Relaxed crystal structures

Li3Mg2ZnN3 (I-4m2), relaxed in r2SCAN:
{"group": "I-4m2", "cell": {"a": 3.485, "c": 14.754}, "sites": [["Zn", "2a", 0, 0, 0], ["Mg", "4e", 0, 0, 0.332], ["Li", "2b", 0, 0, 0.5], ["Li", "4e", 0, 0, 0.1628], ["N", "2c", 0, 0.5, 0.25], ["N", "4f", 0, 0.5, 0.9159]]}

NaLi2Mg3N3 (I-4m2), relaxed in r2SCAN:
{"group": "I-4m2", "cell": {"a": 3.611, "c": 15.313}, "sites": [["Mg", "2a", 0, 0, 0], ["Mg", "4e", 0, 0, 0.3278], ["Na", "2b", 0, 0, 0.5], ["Li", "4e", 0, 0, 0.1647], ["N", "2c", 0, 0.5, 0.25], ["N", "4f", 0, 0.5, 0.9099]]}

LiMgN (P3m1), relaxed in r2SCAN:
{"group": "P3m1", "cell": {"a": 3.534, "c": 8.62}, "sites": [["N", "1a", 0, 0, 0], ["N", "1c", "2/3", "1/3", 0.3311], ["N", "1b", "1/3", "2/3", 0.6524], ["Li", "1a", 0, 0, 0.2361], ["Li", "1a", 0, 0, 0.7684], ["Li", "1b", "1/3", "2/3", 0.8977], ["Mg", "1c", "2/3", "1/3", 0.0702], ["Mg", "1c", "2/3", "1/3", 0.5984], ["Mg", "1b", "1/3", "2/3", 0.3979]]}

Li3Mg2ZnN3 (Imm2), relaxed in r2SCAN:
{"group": "Imm2", "cell": {"a": 3.485, "b": 10.45, "c": 4.925}, "sites": [["Zn", "2a", 0, 0, 0], ["Mg", "4d", 0, 0.3312, -0.0008], ["Li", "2a", 0, 0, 0.4984], ["Li", "4d", 0, 0.3414, 0.5009], ["N", "2b", 0, 0.5, 0.2469], ["N", "4d", 0, 0.1666, 0.2506]]}
